Relaxed structures from a DFT study of these cases:
- MoCl5 adsorbed on a full inhibitor layer of bis(dimethylamino)dimethylsilane (bound by SiMe2(NMe2)2 + H* → SiC4H12N* + C2H7N; 2.0 per nm²) on β-Si3N4(0001) with 6.0 OH and 6.0 NH per nm²
- the reaction O-H* + MoCl5 → O-MoCl4* + HCl at a full inhibitor layer of bis(dimethylamino)dimethylsilane (bound by SiMe2(NMe2)2 + H* → SiC4H12N* + C2H7N; 2.0 per nm²) on β-Si3N4(0001) with 6.0 OH and 6.0 NH per nm²
- the reaction O-[C4H12NSi]* + MoCl5 → O-MoCl4* + [C4H12NSi]Cl at a full inhibitor layer of bis(dimethylamino)dimethylsilane (bound by SiMe2(NMe2)2 + H* → SiC4H12N* + C2H7N; 2.0 per nm²) on β-Si3N4(0001) with 6.0 OH and 6.0 NH per nm²
- MoCl5 adsorbed on a full inhibitor layer of bis(dimethylamino)dimethylsilane (bound by SiMe2(NMe2)2 + H* → SiC4H12N* + C2H7N; 2.0 per nm²), less one molecule per cell, on β-Si3N4(0001) with 6.0 OH and 6.0 NH per nm²
- the reaction O-H* + MoCl5 → O-MoCl4* + HCl at a full inhibitor layer of bis(dimethylamino)dimethylsilane (bound by SiMe2(NMe2)2 + H* → SiC4H12N* + C2H7N; 2.0 per nm²), less one molecule per cell, on β-Si3N4(0001) with 6.0 OH and 6.0 NH per nm²
- the reaction O-[C4H12NSi]* + MoCl5 → O-MoCl4* + [C4H12NSi]Cl at a full inhibitor layer of bis(dimethylamino)dimethylsilane (bound by SiMe2(NMe2)2 + H* → SiC4H12N* + C2H7N; 2.0 per nm²), less one molecule per cell, on β-Si3N4(0001) with 6.0 OH and 6.0 NH per nm²

They can include metastable forms and reference structures, such as a clean host or a free molecule. Learned potentials proposed many of the starting structures, and made any amorphous part.

A slab (C8Cl4H57MoN62O9Si47, net moment 1 μB), relaxed in r2SCAN+rVV10 with the first 60 atoms held:
188
Lattice="13.1581 0 0 -6.5791 11.3953 0 0 0 30" pbc="T T F"
H 10.907 0.976 6
H 6.859 1.361 6
H 1.971 1.461 6
H 4.328 4.775 6
H 0.28 5.159 6
H 8.55 5.26 6
H -2.251 8.573 6
H 6.859 8.958 6
H 1.971 9.058 6
H 4.546 1.866 6.36
H -0.657 2.727 6.36
H 9.269 3.005 6.359
H -2.033 5.664 6.36
H 5.922 6.525 6.36
H 2.689 6.803 6.359
H 4.546 9.463 6.36
H -0.657 10.323 6.36
H -3.89 10.602 6.359
N 8.772 0 7.197
Si 10.487 0.212 7.197
Si 7.731 1.379 7.197
Si 1.52 2.207 7.197
N -0.203 2.392 7.197
N 4.609 2.426 7.197
N 8.752 2.779 7.197
N 2.193 3.798 7.197
Si 3.908 4.011 7.197
Si 1.152 5.177 7.197
Si 8.099 6.006 7.197
N -1.97 6.225 7.197
N 6.376 6.191 7.197
N 2.173 6.577 7.197
N -4.386 7.597 7.197
Si -2.672 7.809 7.197
Si 7.731 8.975 7.197
Si 1.52 9.804 7.197
N -0.203 9.989 7.197
N 4.609 10.023 7.197
N -4.406 10.375 7.197
N 4.386 0 8.649
N 10.985 1.02 8.649
N 1.97 1.372 8.649
N 6.783 1.406 8.649
Si 5.059 1.591 8.649
Si -1.152 2.42 8.649
Si 9.251 3.586 8.649
N -2.193 3.799 8.649
N 4.406 4.818 8.649
N 0.203 5.205 8.649
N 8.549 5.171 8.649
Si -1.52 5.389 8.649
Si 5.427 6.218 8.649
Si 2.672 7.384 8.649
N 4.386 7.597 8.649
N -2.173 8.617 8.649
N 1.97 8.969 8.649
N 6.782 9.003 8.649
Si 5.059 9.188 8.649
Si -1.152 10.017 8.649
Si -3.908 11.183 8.649
Si 10.492 0.199 10.097
Si 7.737 1.384 10.098
Si 1.507 2.208 10.094
N -0.219 2.388 10.098
N 4.62 2.416 10.104
N 8.763 2.787 10.103
N 2.19 3.797 10.115
Si 3.91 4.002 10.102
Si 1.159 5.183 10.099
Si 8.094 6.008 10.099
N -1.957 6.219 10.106
N 6.364 6.182 10.1
N 2.182 6.586 10.095
N 8.767 7.6 10.11
Si -2.673 7.803 10.097
Si 7.74 8.989 10.094
Si 1.51 9.805 10.091
N -0.216 9.986 10.095
N 4.62 10.008 10.103
N -4.4 10.392 10.096
N 2.196 11.393 10.115
N 1.966 1.382 11.537
N 6.791 1.363 11.541
N 8.592 5.2 11.54
Si 2.679 7.395 11.549
N -2.217 8.636 11.538
N 1.988 8.977 11.528
N 6.798 9.019 11.544
N 10.979 1.006 11.554
Si 5.078 1.59 11.57
Si -1.16 2.411 11.563
Si 9.253 3.603 11.566
N 4.373 4.821 11.551
N 0.223 5.204 11.557
Si -1.501 5.394 11.574
Si 5.432 6.188 11.57
Si 5.082 9.176 11.563
Si -1.168 10.008 11.551
Si -3.912 11.201 11.557
N 4.382 0.003 11.662
N -2.184 3.801 11.651
N 4.398 7.588 11.673
N -0.145 2.378 12.934
N 4.625 2.492 12.948
N 8.703 2.734 12.93
N 6.469 6.155 12.922
N -0.144 9.961 12.91
Si 10.458 0.221 12.993
Si 7.714 1.357 13
Si 1.552 2.204 13.004
Si 3.912 4.025 13.023
Si 1.161 5.142 13
Si 8.156 6.009 13.007
N -1.944 6.308 12.953
N 2.171 6.535 12.96
Si -2.665 7.841 13.008
Si 7.723 8.934 13.007
Si 1.535 9.796 12.986
N 4.581 10.049 12.976
N -4.429 10.335 12.963
N -4.365 7.602 13.143
N 2.189 11.383 13.123
N 2.204 3.787 13.152
H 2.961 6.437 13.596
H 4.099 9.424 13.623
H -3.651 10.263 13.615
H 4.674 1.956 13.806
H -0.608 2.759 13.75
H 8.912 3.214 13.8
H -1.632 5.891 13.824
H 6.004 6.42 13.781
H -0.629 10.145 13.777
H 1.808 0.413 14.18
H 1.867 8.017 14.181
H 6.024 9.545 14.217
O 2.018 1.354 14.321
O 6.764 1.355 14.348
O 4.345 4.933 14.303
O 0.196 5.187 14.342
O 8.615 5.165 14.345
O -2.21 8.729 14.3
O 6.752 8.909 14.323
O 2.041 8.968 14.309
O 10.898 1.013 14.372
H 9.251 5.631 14.898
H 0.493 4.601 15.044
H 7.173 0.847 15.057
Cl 11.089 3.471 15.816
Si -2.29 8.775 15.949
H 3.773 1.561 16.037
Si 4.256 4.966 15.964
H 2.221 6.421 15.98
H 3.704 7.366 15.989
H -4.749 9.214 16.038
H 0.136 9.383 16.043
H 6.664 4.383 16.104
H -3.8 10.701 16.104
H -0.928 10.798 16.128
Mo 11.025 1.248 16.242
H 1.577 2.837 16.238
H 6.409 6.111 16.216
Cl 12.926 0.107 16.361
H 5.273 2.427 16.411
C 3.233 6.464 16.391
H -0.181 6.961 16.443
C -3.843 9.663 16.449
Cl 9.082 0.163 16.544
C 6.012 5.144 16.538
C -0.797 9.764 16.467
N 3.526 3.573 16.637
N -2.268 7.175 16.611
C 4.229 2.303 16.705
C 2.119 3.457 16.967
H 1.655 4.443 17.024
H 8.818 7.024 16.972
H -1.014 5.569 17.137
C -0.994 6.662 17.104
H 9.754 5.583 17.388
C -3.395 6.678 17.393
H 3.145 6.595 17.472
H -3.94 9.692 17.538
H 6.087 5.095 17.626
H -0.69 9.792 17.554
H 4.209 1.897 17.725
H 1.99 2.985 17.95
H -0.767 7.02 18.12
H -3.354 6.998 18.445
Cl 11.093 1.755 18.517

A molecule (C4ClH12NSi), relaxed in r2SCAN+rVV10:
19
C4ClH12NSi
Si 0.187 -0.468 -0.659
C 2.037 -0.597 -0.723
H 2.446 -0.87 0.252
H 2.321 -1.369 -1.441
H 2.501 0.334 -1.047
C -0.641 -2.112 -0.422
H -1.719 -2.055 -0.577
H -0.454 -2.502 0.581
H -0.246 -2.826 -1.146
C -1.698 0.741 0.931
N -0.297 0.631 0.561
C 0.406 1.891 0.738
H -2.235 1.471 0.309
H -2.198 -0.222 0.835
H -1.785 1.061 1.974
H 0 2.688 0.1
H 1.465 1.777 0.51
H 0.322 2.221 1.779
Cl -0.411 0.209 -2.554

A slab (C8Cl5H58MoN62O9Si47, net moment 1 μB), relaxed in r2SCAN+rVV10 with the first 60 atoms held:
190
Lattice="13.1581 0 0 -6.5791 11.3953 0 0 0 27.5" pbc="T T F"
H 10.907 0.976 6
H 6.859 1.361 6
H 1.971 1.461 6
H 4.328 4.775 6
H 0.28 5.159 6
H 8.55 5.26 6
H -2.251 8.573 6
H 6.859 8.958 6
H 1.971 9.058 6
H 4.546 1.866 6.36
H -0.657 2.727 6.36
H 9.269 3.005 6.359
H -2.033 5.664 6.36
H 5.922 6.525 6.36
H 2.689 6.803 6.359
H 4.546 9.463 6.36
H -0.657 10.323 6.36
H -3.89 10.602 6.359
N 8.772 0 7.197
Si 10.487 0.212 7.197
Si 7.731 1.379 7.197
Si 1.52 2.207 7.197
N -0.203 2.392 7.197
N 4.609 2.426 7.197
N 8.752 2.779 7.197
N 2.193 3.798 7.197
Si 3.908 4.011 7.197
Si 1.152 5.177 7.197
Si 8.099 6.006 7.197
N -1.97 6.225 7.197
N 6.376 6.191 7.197
N 2.173 6.577 7.197
N -4.386 7.597 7.197
Si -2.672 7.809 7.197
Si 7.731 8.975 7.197
Si 1.52 9.804 7.197
N -0.203 9.989 7.197
N 4.609 10.023 7.197
N -4.406 10.375 7.197
N 4.386 0 8.649
N 10.985 1.02 8.649
N 1.97 1.372 8.649
N 6.783 1.406 8.649
Si 5.059 1.591 8.649
Si -1.152 2.42 8.649
Si 9.251 3.586 8.649
N -2.193 3.799 8.649
N 4.406 4.818 8.649
N 0.203 5.205 8.649
N 8.549 5.171 8.649
Si -1.52 5.389 8.649
Si 5.427 6.218 8.649
Si 2.672 7.384 8.649
N 4.386 7.597 8.649
N -2.173 8.617 8.649
N 1.97 8.969 8.649
N 6.782 9.003 8.649
Si 5.059 9.188 8.649
Si -1.152 10.017 8.649
Si -3.908 11.183 8.649
N 8.771 -0.001 10.109
Si 10.49 0.201 10.102
Si 7.738 1.387 10.091
Si 1.507 2.208 10.095
N -0.219 2.381 10.099
N 4.612 2.412 10.098
N 8.762 2.789 10.098
N 2.196 3.796 10.108
Si 3.911 4.001 10.1
Si 1.162 5.182 10.097
Si 8.087 6.012 10.096
N -1.953 6.218 10.099
N 6.36 6.194 10.099
N 2.179 6.591 10.101
N -4.385 7.604 10.126
Si -2.665 7.797 10.098
Si 7.735 8.99 10.1
Si 1.511 9.806 10.099
N -0.22 9.99 10.103
N 4.612 10.006 10.101
N -4.393 10.387 10.099
N 1.968 1.381 11.541
N 6.782 1.386 11.528
N 0.226 5.182 11.542
N 8.57 5.2 11.537
N 10.972 1.002 11.561
Si 5.071 1.59 11.556
Si -1.166 2.401 11.563
Si 9.26 3.613 11.552
N -2.182 3.799 11.629
N 4.408 4.799 11.555
Si -1.486 5.376 11.553
Si 5.419 6.204 11.567
Si 2.648 7.394 11.575
N -2.171 8.605 11.558
N 1.944 8.98 11.559
N 6.794 9.023 11.55
Si 5.068 9.177 11.564
Si -1.169 10.013 11.553
Si -3.921 11.198 11.563
N 4.381 0.001 11.671
N 4.375 7.592 11.671
N -0.154 2.383 12.932
N 8.736 2.749 12.916
N 6.458 6.21 12.918
N -1.98 6.259 12.933
N 2.117 6.522 12.948
Si 10.447 0.236 13.022
Si 7.731 1.395 12.983
Si 1.527 2.207 13.002
N 4.575 2.447 12.98
Si 3.889 4.032 13.016
Si 1.137 5.129 13.018
Si 8.14 6.013 12.998
Si -2.68 7.794 13.001
Si 7.717 8.948 13.024
Si 1.534 9.816 13.019
N -0.194 9.993 13.006
N 4.538 10.043 12.965
N -4.419 10.327 12.959
N 8.74 0.014 13.105
N 2.198 3.776 13.12
N -4.367 7.609 13.193
H 4.075 1.818 13.611
H 4.084 9.408 13.62
H -0.45 10.782 13.607
H 6.024 6.607 13.742
H -3.711 10.326 13.689
H -0.613 2.711 13.772
H 8.865 3.269 13.778
H -2.053 5.677 13.759
H 2.68 6.722 13.766
H -1.172 9.08 13.939
H 5.981 2.022 14.089
H 5.974 9.563 14.149
H 1.79 0.465 14.338
O 2.038 1.402 14.339
O 6.75 1.446 14.286
O 4.373 4.885 14.31
O 8.624 5.117 14.282
O -2.034 8.655 14.294
O 6.709 8.94 14.307
O 2.108 9.039 14.337
O 10.957 0.996 14.358
O 0.202 5.056 14.357
H -0.01 5.89 14.804
H 1.483 8.554 14.906
H 8.976 5.648 15.015
H 10.34 3.65 15.639
H -1.098 3.433 15.915
H 6.737 3.738 15.881
Si 10.772 1.285 15.961
Si 4.514 4.86 15.95
H 8.307 1.3 16.091
H 4.543 7.292 16.061
H 1.583 2.979 16.233
C 11.071 3.091 16.232
H 6.864 5.457 16.21
Cl -0.84 10.695 16.155
H 2.881 6.73 16.257
Cl 0.147 7.573 16.306
H 4.511 9.943 16.278
H 2.343 11.067 16.28
H 3.536 1.499 16.389
C 6.277 4.563 16.429
Cl -2.976 6.604 16.434
Cl -4.019 9.905 16.382
C 9.11 0.715 16.544
C 3.919 6.52 16.525
Mo -1.997 8.741 16.5
N 3.541 3.589 16.638
H 1.764 4.71 16.553
H 6.26 9.854 16.595
N 11.979 0.364 16.834
H 5.121 2.209 16.759
C 2.117 3.721 16.838
C 5.317 10.319 16.911
C 4.054 2.279 16.966
H 0.886 0.645 17.111
H 10.93 3.391 17.273
H 6.364 4.363 17.5
H 9.031 0.809 17.63
C -0.075 0.931 17.563
H -0.14 2.015 17.58
H 4.006 6.632 17.608
H 1.861 3.547 17.892
H 5.118 9.994 17.941
H 3.892 2.049 18.028
H -0.062 0.562 18.597
Cl -1.926 8.771 18.758

A slab (C8Cl5H58MoN62O9Si47, net moment 1 μB), relaxed in r2SCAN+rVV10 with the first 60 atoms held:
190
Lattice="13.1581 0 0 -6.5791 11.3953 0 0 0 27.5" pbc="T T F"
H 10.907 0.976 6
H 6.859 1.361 6
H 1.971 1.461 6
H 4.328 4.775 6
H 0.28 5.159 6
H 8.55 5.26 6
H -2.251 8.573 6
H 6.859 8.958 6
H 1.971 9.058 6
H 4.546 1.866 6.36
H -0.657 2.727 6.36
H 9.269 3.005 6.359
H -2.033 5.664 6.36
H 5.922 6.525 6.36
H 2.689 6.803 6.359
H 4.546 9.463 6.36
H -0.657 10.323 6.36
H -3.89 10.602 6.359
N 8.772 0 7.197
Si 10.487 0.212 7.197
Si 7.731 1.379 7.197
Si 1.52 2.207 7.197
N -0.203 2.392 7.197
N 4.609 2.426 7.197
N 8.752 2.779 7.197
N 2.193 3.798 7.197
Si 3.908 4.011 7.197
Si 1.152 5.177 7.197
Si 8.099 6.006 7.197
N -1.97 6.225 7.197
N 6.376 6.191 7.197
N 2.173 6.577 7.197
N -4.386 7.597 7.197
Si -2.672 7.809 7.197
Si 7.731 8.975 7.197
Si 1.52 9.804 7.197
N -0.203 9.989 7.197
N 4.609 10.023 7.197
N -4.406 10.375 7.197
N 4.386 0 8.649
N 10.985 1.02 8.649
N 1.97 1.372 8.649
N 6.783 1.406 8.649
Si 5.059 1.591 8.649
Si -1.152 2.42 8.649
Si 9.251 3.586 8.649
N -2.193 3.799 8.649
N 4.406 4.818 8.649
N 0.203 5.205 8.649
N 8.549 5.171 8.649
Si -1.52 5.389 8.649
Si 5.427 6.218 8.649
Si 2.672 7.384 8.649
N 4.386 7.597 8.649
N -2.173 8.617 8.649
N 1.97 8.969 8.649
N 6.782 9.003 8.649
Si 5.059 9.188 8.649
Si -1.152 10.017 8.649
Si -3.908 11.183 8.649
Si 10.493 0.202 10.101
Si 7.739 1.381 10.095
Si 1.508 2.208 10.095
N -0.219 2.383 10.096
N 4.622 2.418 10.102
N 8.757 2.789 10.101
N 2.193 3.796 10.105
Si 3.909 4.004 10.1
Si 1.161 5.181 10.096
Si 8.087 6.012 10.098
N -1.957 6.215 10.1
N 6.359 6.197 10.098
N 2.174 6.593 10.1
N -4.386 7.604 10.127
Si -2.666 7.795 10.096
Si 7.737 8.993 10.099
Si 1.512 9.806 10.094
N -0.217 9.984 10.099
N 4.614 10.007 10.101
N -4.388 10.386 10.098
N 2.197 11.391 10.109
N 1.98 1.381 11.533
N 6.793 1.351 11.539
N 4.376 4.829 11.545
N 0.221 5.185 11.54
N 8.568 5.202 11.542
N 6.794 9.026 11.549
Si -1.168 10.011 11.547
N 10.976 1.006 11.558
Si 5.082 1.598 11.566
Si -1.157 2.405 11.565
Si 9.25 3.611 11.558
N -2.189 3.796 11.645
Si -1.491 5.374 11.556
Si 5.412 6.209 11.562
Si 2.645 7.389 11.575
N -2.169 8.6 11.557
N 1.943 8.977 11.552
Si 5.069 9.181 11.564
Si -3.907 11.204 11.559
N 4.393 0.001 11.666
N 4.369 7.599 11.678
N -0.127 2.389 12.917
N 4.626 2.501 12.935
N 8.705 2.755 12.925
N 6.449 6.212 12.913
N -1.981 6.259 12.943
N -4.407 10.322 12.95
Si 10.461 0.246 13.021
Si 7.731 1.384 12.993
Si 1.562 2.203 13.004
Si 3.906 4.033 13.011
Si 1.134 5.114 13.014
Si 8.127 6.01 13.005
N 2.097 6.528 12.956
Si -2.69 7.793 12.995
Si 7.718 8.953 13.02
Si 1.538 9.815 13.004
N -0.192 9.979 13.003
N 4.549 10.049 12.972
N 8.756 0.005 13.117
N 2.213 3.782 13.125
N -4.374 7.607 13.196
H 4.073 9.416 13.613
H -0.48 10.761 13.594
H -2.138 5.656 13.741
H 6.012 6.595 13.742
H 2.726 6.653 13.741
H -3.694 10.332 13.674
H 4.735 1.996 13.806
H -0.575 2.722 13.76
H 8.885 3.252 13.791
H -1.206 9.089 13.966
H 5.954 9.57 14.096
H 1.776 0.448 14.299
O 10.973 1.046 14.334
O 2.026 1.382 14.338
O 6.764 1.41 14.324
O 4.38 4.886 14.316
O 8.603 5.127 14.302
O -2.072 8.667 14.299
O 2.097 9.044 14.336
O 6.704 8.975 14.299
O 0.196 5.008 14.353
H -0.123 5.836 14.736
H 1.495 8.406 14.75
H 6.934 0.738 14.995
H 9.004 5.653 15.018
Si 4.499 5.033 15.94
H 5.853 7.091 15.941
Si 10.884 1.207 15.966
H 8.704 2.426 15.956
H 10.092 3.511 15.992
H 6.893 5.675 15.973
H -0.211 2.527 16.145
H 4.1 9.144 16.078
H 2.033 5.243 16.201
H 2.846 6.808 16.233
Cl 0.012 7.6 16.182
H 0.165 0.82 16.299
H 2.732 2.888 16.286
Cl -4.118 9.707 16.313
H 5.561 10.121 16.342
Cl -0.951 10.766 16.334
H 3.889 1.552 16.382
C 9.699 2.569 16.385
C 5.96 6.086 16.362
Mo -2.085 8.679 16.503
C -0.564 1.584 16.573
C 2.918 5.768 16.569
Cl -3.054 6.502 16.571
H 1.858 10.184 16.588
N 4.713 3.459 16.685
C 4.553 9.925 16.707
N 3.742 11.121 16.696
C 3.618 2.53 16.807
H 6.186 2.007 16.936
H 6.759 3.685 17.084
H 8.423 0.451 17.21
C 2.407 10.915 17.2
C 5.935 3.009 17.301
H 6.064 6.201 17.444
H 9.591 2.693 17.466
H -0.557 1.69 17.66
H 2.879 5.783 17.66
H 4.631 9.518 17.723
H 3.371 2.354 17.864
H 2.433 10.521 18.224
H 5.818 2.928 18.391
Cl -1.927 8.713 18.757

A slab (C8Cl5H58MoN62O9Si47, net moment 1 μB), relaxed in r2SCAN+rVV10 with the first 60 atoms held:
190
Lattice="13.1581 0 0 -6.5791 11.3953 0 0 0 27.5" pbc="T T F"
H 10.907 0.976 6
H 6.859 1.361 6
H 1.971 1.461 6
H 4.328 4.775 6
H 0.28 5.159 6
H 8.55 5.26 6
H -2.251 8.573 6
H 6.859 8.958 6
H 1.971 9.058 6
H 4.546 1.866 6.36
H -0.657 2.727 6.36
H 9.269 3.005 6.359
H -2.033 5.664 6.36
H 5.922 6.525 6.36
H 2.689 6.803 6.359
H 4.546 9.463 6.36
H -0.657 10.323 6.36
H -3.89 10.602 6.359
N 8.772 0 7.197
Si 10.487 0.212 7.197
Si 7.731 1.379 7.197
Si 1.52 2.207 7.197
N -0.203 2.392 7.197
N 4.609 2.426 7.197
N 8.752 2.779 7.197
N 2.193 3.798 7.197
Si 3.908 4.011 7.197
Si 1.152 5.177 7.197
Si 8.099 6.006 7.197
N -1.97 6.225 7.197
N 6.376 6.191 7.197
N 2.173 6.577 7.197
N -4.386 7.597 7.197
Si -2.672 7.809 7.197
Si 7.731 8.975 7.197
Si 1.52 9.804 7.197
N -0.203 9.989 7.197
N 4.609 10.023 7.197
N -4.406 10.375 7.197
N 4.386 0 8.649
N 10.985 1.02 8.649
N 1.97 1.372 8.649
N 6.783 1.406 8.649
Si 5.059 1.591 8.649
Si -1.152 2.42 8.649
Si 9.251 3.586 8.649
N -2.193 3.799 8.649
N 4.406 4.818 8.649
N 0.203 5.205 8.649
N 8.549 5.171 8.649
Si -1.52 5.389 8.649
Si 5.427 6.218 8.649
Si 2.672 7.384 8.649
N 4.386 7.597 8.649
N -2.173 8.617 8.649
N 1.97 8.969 8.649
N 6.782 9.003 8.649
Si 5.059 9.188 8.649
Si -1.152 10.017 8.649
Si -3.908 11.183 8.649
Si 10.489 0.198 10.1
Si 7.738 1.384 10.094
Si 1.504 2.213 10.091
N -0.222 2.389 10.098
N 4.617 2.413 10.101
N 8.756 2.792 10.1
N 2.194 3.8 10.111
Si 3.913 4.001 10.101
Si 1.163 5.188 10.093
Si 8.093 6.011 10.099
N -1.955 6.216 10.1
N 6.364 6.192 10.1
N 2.189 6.587 10.098
N -4.381 7.602 10.122
Si -2.663 7.797 10.099
Si 7.736 8.985 10.104
Si 1.505 9.802 10.097
N -0.223 9.993 10.1
N 4.616 10.005 10.102
N -4.395 10.385 10.097
N 2.19 11.389 10.113
N 1.97 1.386 11.53
N 6.789 1.38 11.536
N 0.223 5.216 11.54
N 8.573 5.201 11.547
N 1.923 8.96 11.549
N 10.954 1.011 11.55
Si 5.078 1.586 11.559
Si -1.174 2.4 11.561
Si 9.247 3.606 11.56
N -2.191 3.802 11.647
N 4.413 4.798 11.559
Si -1.494 5.379 11.558
Si 5.429 6.203 11.571
Si 2.664 7.396 11.564
N -2.158 8.599 11.561
N 6.799 9.01 11.558
Si 5.077 9.184 11.572
Si -1.168 10.018 11.554
Si -3.924 11.203 11.555
N 4.376 0.002 11.665
N 4.384 7.59 11.673
N -0.151 2.391 12.918
N 8.709 2.744 12.923
N 6.46 6.201 12.932
N 4.555 10.065 12.94
Si 10.452 0.233 13.017
Si 7.729 1.368 13.003
Si 1.527 2.216 12.986
N 4.584 2.439 12.983
Si 3.906 4.016 13.014
Si 1.148 5.12 12.999
Si 8.144 6.018 13.009
N -1.985 6.252 12.961
N 2.155 6.519 12.965
Si -2.682 7.805 13.004
Si 7.711 8.962 13.037
Si 1.53 9.802 13.015
N -0.198 10.003 12.996
N -4.427 10.341 12.957
N 2.21 3.781 13.113
N 2.165 11.384 13.139
N -4.368 7.618 13.162
H 4.086 1.814 13.619
H 2.923 6.452 13.629
H -0.441 10.786 13.61
H -2.353 5.615 13.663
H 4.302 9.45 13.707
H -3.701 10.333 13.67
H -0.602 2.719 13.763
H 9.018 3.141 13.802
H 6.01 6.547 13.77
H -1.197 9.102 13.985
H 6.006 1.979 14.165
H 1.804 8 14.218
H 1.813 0.467 14.268
O 10.94 1.052 14.322
O 2.04 1.409 14.315
O 6.748 1.362 14.307
O 4.373 4.883 14.308
O 0.228 5.025 14.341
O 8.693 5.167 14.308
O -2.062 8.671 14.312
O 2.017 8.944 14.314
O 6.788 8.922 14.38
H -0.377 5.762 14.49
H 6.311 9.724 14.657
H 8.853 5.74 15.079
H 3.517 9.711 15.866
Si 11.144 0.93 15.951
H 0.118 2.192 15.966
Si 4.326 4.914 15.962
H 2.008 5.798 16.034
H -1.272 3.262 16.136
H 6.792 4.823 16.084
H 3.203 7.093 16.083
H 6.213 6.48 16.166
Cl -3.556 10.548 16.151
H 8.751 0.388 16.328
H 4.734 1.401 16.323
H 4.922 8.712 16.28
N 5.286 10.782 16.332
C -0.86 2.296 16.441
C 2.977 6.087 16.449
Cl -0.335 10.256 16.399
H 9.062 2.107 16.528
H 5.969 2.66 16.523
C 6.011 5.459 16.506
Cl -0.722 6.971 16.453
C 4.391 9.643 16.514
N 3.981 3.345 16.632
Cl -3.994 7.318 16.601
Mo -2.131 8.79 16.554
C 9.466 1.11 16.729
H 2.404 1.979 16.688
H 1.912 3.673 16.807
C 4.986 2.333 16.856
H 0.52 0.136 17.098
C 2.672 2.954 17.106
H 6.973 9.771 17.07
C 6.416 10.698 17.247
H -0.708 2.334 17.522
H 2.867 6.158 17.534
H 6.112 5.453 17.593
H 4.032 9.565 17.55
H 9.506 0.98 17.813
H 5.046 2.066 17.919
H 2.664 2.863 18.202
H 6.094 10.697 18.3
Cl -2.159 8.944 18.804
